Relaxed structures: Ag3Sn with Zn on 7 of 18 Ag sites and Al on 1 of 6 Sn sites

The cell and atoms relaxed within their starting symmetry. The learned potential PET-MAD chose the sites of any additives.

The crystal (Ag11AlSn5Zn7), relaxed in r2SCAN:
24
Lattice="7.0802 -0.2113 0.376 3.0442 6.7133 0.0275 1.0163 1.3427 9.1222" pbc="T T T"
Ag 4.288 4.989 0.248
Ag 2.219 2.905 0.696
Zn 3.964 0.883 1.201
Sn 6.359 2.598 1.403
Zn 1.26 0.601 1.657
Ag 6.102 5.352 2.434
Sn 9.082 5.36 2.39
Ag 4.096 3.371 2.904
Zn 1.541 2.975 3.442
Ag 6.716 0.943 4.085
Sn 3.59 0.761 4.271
Zn 4.315 5.794 4.425
Sn 6.271 3.641 5.201
Ag 8.652 5.271 5.256
Ag 3.343 3.302 5.701
Zn 1.209 1.648 5.921
Ag 5.366 1.186 6.652
Zn 6.504 5.977 6.946
Sn 3.478 5.878 7.168
Ag 8.301 3.899 7.816
Ag 5.388 3.664 8.033
Al 3.122 1.941 8.127
Ag 7.28 1.483 8.877
Zn 8.073 6.503 9.026
